Relaxed structures from a DFT study of interstitial H near the interface of amorphous Al2O3 on amorphous InGaZn4O7

They can include metastable forms and reference structures, such as a clean host or a free molecule. Learned potentials proposed many of the starting structures, and made any amorphous part.

A periodic cell (Al52Ga11HIn11O155Zn44, net moment 1 μB), relaxed in r2SCAN:
274
Lattice="11 0 0 0 11 0 0 0 25.5228" pbc="T T T"
Al 3.588 1.343 0.018
Zn 3.576 4.408 0.045
O 8.572 7.804 0.145
Zn 0.543 1.32 0.15
O 5.591 3.95 0.183
Zn 5.022 8.708 0.311
Al 10.645 4.584 0.354
Zn 2.233 6.975 0.377
Ga 6.57 0.458 0.468
In 7.401 6.004 0.453
Zn 10.529 7.928 0.464
O 6.986 9.708 0.556
O 3.161 8.862 0.758
H 8.232 3.935 1.248
O 5.889 7.285 1.321
O 2.991 5.6 1.427
Zn 8.692 1.746 1.582
O 3.977 1.818 1.674
O 10.542 1.408 1.853
O 6.828 1.221 2.116
O 7.987 3.563 2.118
O 10.845 4.458 2.139
O 0.902 7.588 2.095
In 7.729 8.396 2.121
In 5.695 3.104 2.264
O 8.255 6.327 2.396
Zn 4.483 6.484 2.376
Zn 1.372 5.665 2.591
Zn 2.457 8.867 2.64
Zn 10.838 10.746 2.829
O 9.578 9.242 2.939
O 1.758 10.622 3.036
Ga 3.091 0.923 3.068
Zn 0.366 2.732 3.172
O 4.937 4.833 3.273
In 9.015 4.804 3.621
Zn 10.677 7.744 3.642
O 3.85 7.87 3.634
O 7.007 9.54 3.661
O 2.208 2.417 3.781
O 4.446 10.957 3.833
Zn 6.343 0.577 3.905
O 5.587 2.486 4.359
O 1.994 5.458 4.444
Zn 5.315 8.914 4.465
Ga 8.692 9.973 4.606
O 10.241 3.321 4.704
In 3.456 3.834 4.686
O 10.325 0.105 4.773
Zn 5.821 5.721 4.778
O 9.993 6.304 4.895
O 1.015 8.374 4.946
Zn 2.681 7.268 5.113
O 7.638 4.989 5.259
Zn 1.045 10.318 5.34
O 7.732 0.408 5.356
O 6.404 7.357 5.556
Zn 4.355 0.511 5.711
In 0.414 4.808 5.748
O 8.989 8.611 5.803
Zn 9.494 1.571 5.889
Ga 8.18 6.843 5.9
O 4.725 4.662 6.066
O 2.512 0.253 6.202
In 6.519 3.231 6.171
O 5.138 9.752 6.211
O 1.927 3.591 6.648
In 10.793 7.96 6.693
O 3.341 7.731 6.857
Zn 6.713 10.8 6.93
O 5.462 1.456 7.034
Zn 1.601 1.673 7.031
O 8.254 2.442 7.138
Zn 5.435 8.146 7.253
O 0.632 6.158 7.418
Zn 2.904 9.6 7.419
O 0.83 9.554 7.455
O 10.774 1.501 7.564
O 8.814 6.871 7.716
Zn 4.737 5.113 7.953
O 6.301 4.028 8.199
Zn 2.416 6.784 8.228
O 6.818 9.59 8.43
Zn 9.752 2.876 8.514
Ga 2.037 3.849 8.517
O 5.65 6.744 8.537
Zn 4.293 1.2 8.568
Zn 0.094 10.884 8.644
Zn 7.046 2.336 8.777
O 2.627 2.136 8.904
Zn 7.342 5.615 8.85
Zn 10.294 5.711 8.934
O 3.914 10.314 8.929
O 3.184 5.13 9.132
In 8.42 8.493 9.166
O 8.839 4.469 9.332
O 0.455 4.015 9.409
O 9.57 10.153 9.69
O 2.374 7.756 9.834
O 5.738 1.4 9.929
O 8.616 2.045 10.06
Zn 5.739 10.222 10.06
O 10.449 7.166 10.218
O 1.208 10.992 10.258
O 7.564 7.069 10.422
Zn 5.562 7.281 10.39
In 2.883 9.624 10.683
Ga 8.596 0.378 10.812
In 2.185 1.72 10.983
Ga 1.092 7.282 11.031
Ga 8.463 3.685 11.088
Zn 3.495 5.126 11.207
O 4.795 8.841 11.239
O 6.64 3.917 11.324
O 7.215 10.356 11.332
Ga 5.452 2.484 11.373
Zn 0.446 4.41 11.366
Zn 10.83 10.015 11.405
O 3.753 3.208 11.556
Zn 9.008 6.949 11.732
O 3.518 0.327 11.808
O 9.641 4.952 11.826
O 4.963 6.147 11.939
O 1.724 5.794 12.03
O 1.216 8.821 12.033
O 9.796 0.427 12.195
O 0.749 2.674 12.159
O 9.42 8.645 12.642
Zn 6.499 5.312 12.746
O 8.471 2.655 12.865
Zn 4.75 7.848 12.968
Zn 7.767 9.584 13.007
O 5.663 1.629 13.112
Ga 10.199 1.998 13.123
Al 4.147 0.548 13.409
O 8.018 6.234 13.599
Zn 0.033 8.591 13.675
Zn 9.683 5.289 13.777
O 3.024 7.543 13.866
Zn 4.306 3.293 13.982
Al 2.013 6.087 14.001
Ga 7.122 2.439 14.091
Zn 1.585 2.692 14.137
O 6.353 8.325 14.087
O 2.719 4.444 14.214
O 0.232 6.675 14.218
O 3.214 1.678 14.28
O 6.184 4.084 14.306
O 4.239 9.992 14.316
O 0.216 1.258 14.414
O 10.526 3.732 14.379
O 7.222 10.641 14.583
O 1.249 9.632 14.824
Al 2.871 8.932 14.925
Al 7.58 7.315 14.952
Al 5.8 9.764 15.224
Al 0.372 0.002 15.543
O 7.8 1.902 15.742
O 9.046 7.826 15.832
O 9.716 10.427 15.939
Al 8.135 0.195 15.951
Al 5.889 4.78 16.026
O 4.348 5.708 15.988
O 1.835 6.031 15.986
Al 0.191 6.717 16.044
O 4.582 3.261 16.122
Al 10.749 3.777 16.097
Al 2.972 4.437 16.12
O 1.487 3.267 16.242
O 6.831 6.375 16.221
O 5.322 0.175 16.522
O 10.099 5.425 16.575
O 3.188 8.431 16.578
O 6.361 8.909 16.678
O 7.383 4.158 16.96
Al 9.727 8.972 16.952
O 0.898 0.532 17.058
Al 4.82 1.795 17.067
O 0.328 8.203 17.054
O 9.844 2.862 17.23
Al 3.482 6.505 17.371
Al 1.599 2.006 17.509
Al 7.946 2.538 17.506
Al 8.518 5.395 17.505
O 7.728 0.033 17.699
Al 6.402 7.469 17.775
Al 1.918 8.667 17.809
O 3.27 1.547 17.912
O 3.061 4.733 17.911
Al 6.066 10.261 17.942
O 6.143 2.342 18.182
O 4.997 6.577 18.414
O 7.756 6.612 18.562
O 2.398 7.205 18.608
O 9.462 9.436 18.652
O 2.204 10.043 18.833
O 1.076 2.945 18.909
O 8.763 1.916 19.086
Al 10.177 3.087 19.084
O 9.149 4.587 19.066
O 5.963 8.841 19.05
Al 8.926 0.153 19.213
Al 3.304 0.363 19.231
O 5.065 0.146 19.291
Al 2.478 4.189 19.455
Al 5.708 3.105 19.692
O 6.424 4.699 20.043
Al 9.975 8.502 20.046
O 3.906 3.108 20.083
O 1.11 5.298 20.058
Al 8.163 5.62 20.132
Al 5.163 5.943 20.051
O 0.702 8.416 20.14
O 10.654 0.265 20.25
Al 1.996 6.966 20.315
Al 1.159 10.151 20.405
O 9.318 6.987 20.458
Al 5.001 8.662 20.525
O 7.737 10.82 20.529
O 3.548 5.585 20.626
O 2.422 0.436 20.779
Al 6.083 0.356 20.813
O 10.509 3.046 20.93
O 3.278 8.343 20.957
O 5.871 2.073 21.123
O 5.828 7.183 21.154
Al 0.545 4.376 21.422
O 9.489 9.188 21.625
O 5.269 10.004 21.617
Al 10.724 1.445 21.654
Al 4.219 2.629 21.82
O 2.16 3.771 22.047
O 8.364 5.53 22.021
O 1.798 6.641 22.129
Al 9.008 7.287 22.18
Al 8.388 10.502 22.192
O 0.92 10.078 22.35
O 9.216 1.142 22.511
Al 3.257 5.342 22.495
Al 2.317 0.325 22.575
Al 2.936 8.074 22.729
O 3.928 1.155 22.764
O 4.68 4.068 22.805
O 1.04 1.629 22.935
O 6.817 0.324 22.982
O 10.762 4.804 22.982
Al 5.933 7.259 23.02
O 7.617 7.928 23.008
O 4.179 6.842 23.134
Al 8.937 4.561 23.345
O 10.413 7.495 23.263
Al 5.037 10.573 23.337
O 7.54 3.356 23.4
Al 10.587 9.312 23.356
O 3.228 9.838 23.455
Al 7.892 1.635 23.568
Al 0.797 6.365 23.664
Al 1.624 3.284 23.78
O 8.946 9.973 23.866
Al 6.02 4.189 23.958
O 5.73 8.895 24.038
O 2.258 5.103 24.091
O 6.474 5.873 24.086
O 1.91 7.861 24.221
Al 7.683 8.928 24.527
O 3.015 2.764 24.771
O 4.999 0.394 25.042
Al 2.087 9.569 24.985
O 0.359 3.165 25.107
O 0.267 9.547 25.073
O 8.989 4.72 25.172
O 7.983 1.434 25.295
O 2.155 0.325 25.432
O 0.297 6.151 25.428

A periodic cell (Al52Ga11HIn11O155Zn44, charge -1), relaxed in r2SCAN:
274
Lattice="11 0 0 0 11 0 0 0 25.5228" pbc="T T T"
Al 3.636 1.363 0.038
Zn 3.488 4.378 0.031
O 8.593 7.782 0.146
Zn 0.552 1.323 0.241
Al 10.695 4.558 0.319
H 6.357 3.58 0.351
Zn 2.239 7.008 0.423
Zn 5.086 8.637 0.394
Ga 6.619 0.503 0.528
Zn 10.544 7.894 0.458
In 7.625 5.865 0.607
O 7.02 9.736 0.589
O 3.204 8.859 0.783
O 3.048 5.593 1.402
O 6.011 7.188 1.393
Zn 8.591 2.284 1.483
O 3.964 1.885 1.702
O 10.392 1.518 1.82
O 7.531 3.965 1.921
O 10.864 4.438 2.095
O 0.904 7.569 2.067
In 7.764 8.424 2.133
O 6.862 1.32 2.171
Zn 4.522 6.462 2.416
O 8.681 6.519 2.464
In 5.621 3.063 2.611
Zn 1.374 5.637 2.582
Zn 2.394 8.886 2.662
Zn 10.727 10.876 2.83
O 9.558 9.309 2.989
O 1.679 10.659 3.005
Ga 3.044 0.934 3.068
Zn 0.312 2.758 3.167
O 4.799 4.83 3.429
Zn 10.544 7.65 3.542
In 8.858 4.77 3.599
O 3.809 7.859 3.621
O 6.979 9.481 3.71
O 4.429 10.925 3.749
Zn 6.367 0.425 3.838
O 2.147 2.42 3.786
O 1.883 5.465 4.468
Zn 5.232 8.927 4.484
O 5.345 2.384 4.595
O 10.137 3.339 4.674
Ga 8.706 9.975 4.66
O 10.314 0.14 4.809
In 3.304 3.839 4.832
O 0.964 8.384 4.828
Zn 5.684 5.767 4.924
O 9.884 6.33 4.995
Zn 2.612 7.261 5.091
O 7.515 4.981 5.256
Zn 1.076 10.345 5.261
O 7.689 0.402 5.354
Zn 4.412 0.68 5.634
O 6.376 7.393 5.615
In 0.283 4.818 5.773
Zn 9.454 1.604 5.88
Ga 8.156 6.856 5.931
O 8.944 8.667 5.935
O 2.553 0.333 6.114
O 4.641 4.658 6.178
O 5.026 9.806 6.216
In 6.47 3.264 6.25
O 1.851 3.598 6.65
In 10.827 7.999 6.608
O 3.32 7.721 6.822
Zn 6.67 10.786 6.925
Zn 1.555 1.653 7.005
O 5.512 1.449 7.149
O 8.239 2.474 7.145
Zn 5.417 8.167 7.274
Zn 3.008 9.659 7.292
O 0.595 6.204 7.429
O 0.895 9.586 7.375
O 10.747 1.495 7.576
O 8.708 6.811 7.76
Zn 4.7 5.112 8.053
Zn 2.391 6.818 8.216
O 6.266 4.021 8.287
O 6.763 9.566 8.42
Zn 9.725 2.881 8.515
Ga 1.996 3.849 8.516
Zn 4.258 1.19 8.59
O 5.601 6.758 8.572
Zn 0.098 10.848 8.601
Zn 7.003 2.284 8.776
O 2.601 2.14 8.906
Zn 7.318 5.618 8.866
Zn 10.255 5.726 8.914
O 3.897 10.303 8.93
In 8.384 8.479 9.127
O 3.115 5.134 9.172
O 0.417 4.012 9.409
O 8.819 4.466 9.359
O 9.558 10.128 9.658
O 2.378 7.736 9.854
O 5.702 1.372 9.974
O 8.584 2.029 10.059
Zn 5.718 10.22 10.068
O 10.443 7.147 10.238
O 1.187 10.976 10.24
O 7.543 7.085 10.444
Zn 5.545 7.294 10.415
In 2.863 9.618 10.666
Ga 8.592 0.355 10.788
In 2.158 1.709 10.972
Ga 1.087 7.265 11.037
Ga 8.444 3.675 11.085
Zn 3.476 5.119 11.216
O 4.776 8.853 11.264
O 7.214 10.337 11.322
Ga 5.436 2.479 11.391
O 6.628 3.902 11.362
Zn 0.417 4.409 11.352
Zn 10.813 9.982 11.369
O 3.738 3.2 11.59
Zn 9.002 6.946 11.725
O 3.468 0.317 11.83
O 9.618 4.94 11.841
O 1.704 5.779 12.049
O 4.946 6.14 11.956
O 1.2 8.811 12.033
O 9.796 0.407 12.171
O 0.735 2.671 12.155
O 9.407 8.636 12.655
Zn 6.492 5.316 12.753
O 8.47 2.635 12.875
Zn 4.737 7.844 12.976
Zn 7.753 9.575 13.001
O 5.645 1.616 13.134
Ga 10.193 1.971 13.102
Al 4.119 0.545 13.419
O 8.011 6.229 13.614
Zn 0.027 8.594 13.669
Zn 9.676 5.283 13.78
O 3.01 7.539 13.865
Zn 4.3 3.286 13.968
Al 1.999 6.082 13.99
Ga 7.117 2.429 14.093
Zn 1.573 2.698 14.125
O 6.34 8.316 14.101
O 2.721 4.443 14.212
O 0.222 6.68 14.221
O 3.199 1.677 14.306
O 6.187 4.075 14.312
O 4.231 9.991 14.328
O 0.203 1.255 14.41
O 10.544 3.74 14.382
O 7.221 10.625 14.59
O 1.245 9.631 14.828
Al 2.864 8.928 14.921
Al 7.579 7.314 14.957
Al 5.793 9.757 15.232
Al 0.372 0.004 15.541
O 7.798 1.888 15.748
O 9.039 7.829 15.844
O 9.72 10.425 15.945
Al 8.133 0.182 15.955
Al 5.894 4.773 16.024
O 4.36 5.712 15.975
O 1.834 6.027 15.976
Al 0.194 6.715 16.041
O 4.59 3.262 16.126
Al 10.76 3.78 16.097
Al 2.977 4.442 16.105
O 1.496 3.265 16.241
O 6.848 6.366 16.233
O 5.33 0.165 16.533
O 10.105 5.425 16.581
O 3.193 8.425 16.571
O 6.351 8.899 16.688
O 7.389 4.15 16.962
Al 9.734 8.97 16.956
O 0.9 0.534 17.054
Al 4.831 1.791 17.06
O 0.334 8.198 17.055
O 9.851 2.861 17.223
Al 3.502 6.507 17.363
Al 1.616 2.001 17.501
Al 7.955 2.531 17.501
Al 8.521 5.392 17.5
O 7.736 0.01 17.705
Al 6.419 7.464 17.782
Al 1.926 8.661 17.804
O 3.283 1.529 17.903
O 3.071 4.741 17.889
Al 6.075 10.249 17.957
O 6.158 2.325 18.176
O 5.017 6.567 18.41
O 7.774 6.609 18.567
O 2.419 7.205 18.601
O 9.476 9.429 18.657
O 2.214 10.039 18.822
O 1.091 2.945 18.9
O 8.776 1.903 19.077
Al 10.187 3.077 19.073
O 9.163 4.58 19.063
O 5.995 8.826 19.07
Al 8.931 0.14 19.217
Al 3.325 0.347 19.223
O 5.08 0.123 19.312
Al 2.503 4.194 19.429
Al 5.727 3.096 19.685
O 3.922 3.107 20.029
O 6.448 4.688 20.035
O 1.138 5.296 20.041
Al 5.192 5.938 20.05
Al 10.003 8.5 20.049
Al 8.189 5.626 20.13
O 0.73 8.41 20.134
O 10.674 0.249 20.241
Al 2.032 6.968 20.309
Al 1.183 10.143 20.404
O 9.35 6.985 20.455
O 7.75 10.815 20.542
O 3.562 5.596 20.593
Al 5.046 8.648 20.556
Al 6.095 0.348 20.847
O 2.449 0.426 20.771
O 10.523 3.025 20.916
O 3.313 8.348 20.96
O 5.863 2.067 21.115
O 5.861 7.157 21.173
Al 0.593 4.338 21.38
Al 10.743 1.423 21.644
O 9.509 9.18 21.628
O 5.307 9.982 21.657
Al 4.174 2.629 21.776
O 2.217 3.724 21.993
O 8.375 5.548 22.013
O 1.841 6.647 22.116
Al 9.032 7.298 22.181
Al 8.405 10.483 22.209
O 0.95 10.063 22.343
O 9.25 1.11 22.517
Al 3.288 5.349 22.459
Al 2.349 0.311 22.571
O 3.951 1.154 22.75
O 4.713 4.107 22.663
Al 2.975 8.076 22.738
O 1.071 1.616 22.896
O 10.83 4.796 22.921
O 6.842 0.325 22.986
O 7.637 7.926 23.015
O 4.213 6.833 23.13
Al 5.97 7.232 23.077
O 7.637 3.354 23.26
Al 9.029 4.554 23.28
O 10.45 7.486 23.254
Al 10.621 9.304 23.373
Al 5.071 10.566 23.383
O 3.26 9.844 23.471
Al 7.921 1.64 23.555
Al 0.846 6.36 23.65
Al 1.648 3.245 23.738
Al 6.112 4.211 23.705
O 8.967 9.954 23.88
O 2.286 5.07 24.031
O 5.758 8.868 24.096
O 6.5 5.842 24.176
O 1.958 7.854 24.226
Al 7.703 8.907 24.556
O 3.05 2.746 24.72
Al 2.13 9.577 25.01
O 5.036 0.386 25.083
O 0.415 3.142 25.074
O 9.095 4.716 25.062
O 0.309 9.53 25.074
O 7.96 1.521 25.289
O 5.571 3.546 25.299
O 0.358 6.128 25.403
O 2.184 0.342 25.463

A periodic cell (Al52Ga11HIn11O155Zn44, charge -1), relaxed in r2SCAN:
274
Lattice="11 0 0 0 11 0 0 0 25.5228" pbc="T T T"
Al 3.585 1.337 0.002
Zn 3.57 4.402 0.05
O 8.565 7.792 0.14
Zn 0.543 1.319 0.164
O 5.582 3.944 0.169
Al 10.639 4.576 0.349
Zn 5.016 8.702 0.318
Zn 2.21 6.983 0.402
Ga 6.562 0.449 0.47
In 7.388 5.988 0.457
Zn 10.518 7.918 0.482
O 6.981 9.698 0.555
O 3.155 8.87 0.755
H 8.213 3.924 1.235
O 5.879 7.277 1.317
O 2.984 5.594 1.423
Zn 8.683 1.74 1.587
O 3.97 1.806 1.657
O 10.533 1.395 1.843
O 6.819 1.214 2.112
O 7.97 3.555 2.106
O 10.839 4.448 2.128
O 0.902 7.578 2.083
In 7.722 8.383 2.132
In 5.68 3.096 2.276
O 8.247 6.316 2.388
Zn 4.478 6.472 2.385
Zn 1.367 5.643 2.603
Zn 2.454 8.863 2.651
Zn 10.831 10.743 2.837
O 9.574 9.229 2.946
O 1.755 10.621 3.005
Ga 3.089 0.917 3.063
Zn 0.361 2.721 3.174
O 4.932 4.823 3.283
In 9.006 4.792 3.619
Zn 10.681 7.731 3.639
O 3.848 7.864 3.632
O 7.008 9.533 3.673
O 2.205 2.411 3.77
O 4.45 10.94 3.812
Zn 6.358 0.562 3.9
O 5.571 2.46 4.374
O 1.977 5.454 4.455
Zn 5.296 8.93 4.468
Ga 8.7 9.963 4.624
O 10.223 3.301 4.695
In 3.439 3.83 4.711
O 10.332 0.095 4.779
Zn 5.819 5.729 4.783
O 9.97 6.315 4.892
O 1.029 8.383 4.927
Zn 2.68 7.25 5.116
O 7.629 4.981 5.254
Zn 1.064 10.33 5.344
O 7.735 0.401 5.361
O 6.417 7.368 5.555
Zn 4.382 0.572 5.677
In 0.39 4.797 5.769
Zn 9.499 1.581 5.876
Ga 8.196 6.84 5.897
O 8.993 8.626 5.857
O 4.734 4.665 6.072
O 2.541 0.283 6.175
In 6.527 3.24 6.172
O 5.099 9.766 6.221
O 1.948 3.594 6.651
In 10.828 7.984 6.688
O 3.36 7.718 6.852
Zn 6.705 10.798 6.928
O 5.48 1.463 7.048
Zn 1.604 1.679 7.019
O 8.262 2.443 7.14
Zn 5.452 8.133 7.238
O 0.642 6.18 7.431
O 0.888 9.572 7.443
Zn 2.988 9.621 7.363
O 10.784 1.498 7.565
O 8.785 6.831 7.725
Zn 4.741 5.114 7.956
O 6.305 4.026 8.212
Zn 2.426 6.796 8.233
O 6.814 9.588 8.426
Zn 9.757 2.883 8.502
Ga 2.045 3.853 8.518
O 5.652 6.745 8.544
Zn 4.296 1.208 8.564
Zn 0.111 10.877 8.633
Zn 7.05 2.326 8.768
Zn 7.352 5.615 8.834
O 2.639 2.144 8.927
Zn 10.3 5.712 8.92
O 3.928 10.322 8.935
O 3.193 5.129 9.149
In 8.425 8.484 9.126
O 8.848 4.469 9.343
O 0.466 4.016 9.418
O 9.578 10.142 9.685
O 5.74 1.401 9.934
O 2.404 7.741 9.857
O 8.624 2.041 10.062
Zn 5.746 10.223 10.056
O 10.467 7.153 10.228
O 1.212 10.989 10.261
O 7.572 7.084 10.425
Zn 5.573 7.289 10.391
In 2.889 9.627 10.671
Ga 8.605 0.37 10.801
In 2.186 1.721 10.986
Ga 1.107 7.274 11.037
Ga 8.472 3.684 11.082
Zn 3.506 5.13 11.195
O 4.801 8.847 11.246
O 6.652 3.91 11.339
O 7.213 10.373 11.34
Ga 5.465 2.479 11.377
Zn 0.449 4.411 11.364
Zn 10.834 10.001 11.389
O 3.773 3.214 11.612
Zn 9.02 6.95 11.717
O 3.511 0.327 11.818
O 9.645 4.949 11.835
O 4.97 6.148 11.943
O 1.732 5.789 12.049
O 1.219 8.816 12.039
O 9.802 0.414 12.192
O 0.752 2.674 12.169
Zn 6.509 5.314 12.742
O 9.418 8.636 12.656
O 8.478 2.651 12.875
Zn 4.747 7.847 12.962
Zn 7.767 9.581 12.999
O 5.668 1.618 13.12
Ga 10.201 1.984 13.114
Al 4.145 0.551 13.415
O 8.019 6.228 13.611
Zn 0.037 8.59 13.672
Zn 9.687 5.29 13.778
Zn 4.293 3.304 13.927
O 3.027 7.541 13.875
Al 2.016 6.086 13.998
Ga 7.121 2.438 14.09
Zn 1.581 2.693 14.14
O 6.348 8.32 14.091
O 2.715 4.444 14.228
O 0.24 6.678 14.234
O 3.215 1.682 14.291
O 6.179 4.08 14.302
O 4.237 9.994 14.321
O 0.206 1.262 14.425
O 10.54 3.742 14.386
O 7.225 10.63 14.588
O 1.25 9.635 14.828
Al 2.871 8.934 14.926
Al 7.576 7.312 14.953
Al 5.799 9.758 15.222
Al 0.372 0.002 15.546
O 7.797 1.896 15.746
O 9.028 7.83 15.845
O 9.717 10.427 15.945
Al 8.133 0.19 15.952
Al 5.885 4.771 16.018
O 4.351 5.705 15.991
O 1.848 6.032 16.005
O 4.582 3.26 16.122
Al 10.753 3.781 16.101
Al 2.983 4.424 16.122
Al 0.204 6.712 16.054
O 6.834 6.368 16.226
O 1.489 3.264 16.25
O 5.321 0.172 16.523
O 10.102 5.429 16.586
O 3.185 8.435 16.58
O 6.343 8.902 16.68
O 7.382 4.153 16.954
Al 9.725 8.97 16.953
O 0.897 0.529 17.062
Al 4.819 1.793 17.061
O 0.327 8.204 17.056
O 9.845 2.862 17.229
Al 3.469 6.498 17.364
Al 1.6 2.003 17.513
Al 7.946 2.538 17.502
Al 8.507 5.401 17.497
O 7.726 0.019 17.7
Al 6.392 7.465 17.774
Al 1.917 8.668 17.811
O 3.271 1.541 17.913
O 3.065 4.723 17.916
Al 6.061 10.257 17.943
O 6.143 2.336 18.178
O 4.985 6.579 18.414
O 7.746 6.608 18.565
O 2.389 7.2 18.605
O 9.463 9.432 18.653
O 2.204 10.041 18.835
O 1.074 2.939 18.913
O 8.761 1.909 19.079
Al 10.173 3.085 19.081
O 9.139 4.582 19.059
O 5.963 8.837 19.052
Al 8.922 0.146 19.211
Al 3.306 0.361 19.236
O 5.065 0.142 19.297
Al 2.479 4.186 19.461
Al 5.705 3.096 19.689
O 6.417 4.69 20.034
Al 5.157 5.935 20.045
Al 9.975 8.497 20.046
O 3.904 3.095 20.081
O 1.102 5.296 20.051
Al 8.158 5.616 20.129
O 0.702 8.414 20.14
O 10.652 0.263 20.247
Al 1.991 6.962 20.312
Al 1.156 10.149 20.409
O 9.319 6.981 20.453
Al 4.999 8.651 20.523
O 7.736 10.813 20.526
O 3.541 5.574 20.618
Al 6.085 0.348 20.825
O 2.421 0.429 20.783
O 10.498 3.044 20.924
O 3.276 8.332 20.952
O 5.872 2.068 21.12
O 5.826 7.171 21.147
Al 0.537 4.373 21.416
O 9.487 9.183 21.62
O 5.267 9.99 21.616
Al 10.719 1.444 21.651
Al 4.22 2.619 21.817
O 2.153 3.767 22.033
O 8.357 5.526 22.012
O 1.795 6.636 22.123
Al 9.006 7.281 22.175
Al 8.387 10.493 22.192
O 0.913 10.075 22.351
O 9.212 1.135 22.507
Al 3.252 5.333 22.491
Al 2.311 0.321 22.583
Al 2.936 8.063 22.727
O 3.927 1.145 22.758
O 4.677 4.063 22.792
O 1.037 1.631 22.919
O 6.812 0.318 22.964
O 10.753 4.802 22.971
Al 5.932 7.25 23.017
O 7.614 7.927 22.998
O 4.178 6.83 23.123
Al 8.929 4.557 23.34
O 10.413 7.489 23.252
Al 5.032 10.555 23.336
O 7.533 3.349 23.387
Al 10.584 9.303 23.361
O 3.227 9.823 23.443
Al 7.885 1.629 23.564
Al 0.796 6.359 23.664
Al 1.621 3.28 23.773
O 8.941 9.964 23.863
Al 6.013 4.184 23.953
O 5.726 8.883 24.036
O 2.251 5.094 24.078
O 6.479 5.866 24.073
O 1.913 7.848 24.22
Al 7.68 8.916 24.53
O 3.019 2.761 24.754
O 4.996 0.382 25.031
Al 2.082 9.56 24.979
O 0.358 3.161 25.095
O 0.263 9.529 25.07
O 8.985 4.712 25.16
O 7.971 1.425 25.288
O 2.148 0.326 25.375
O 0.288 6.143 25.418
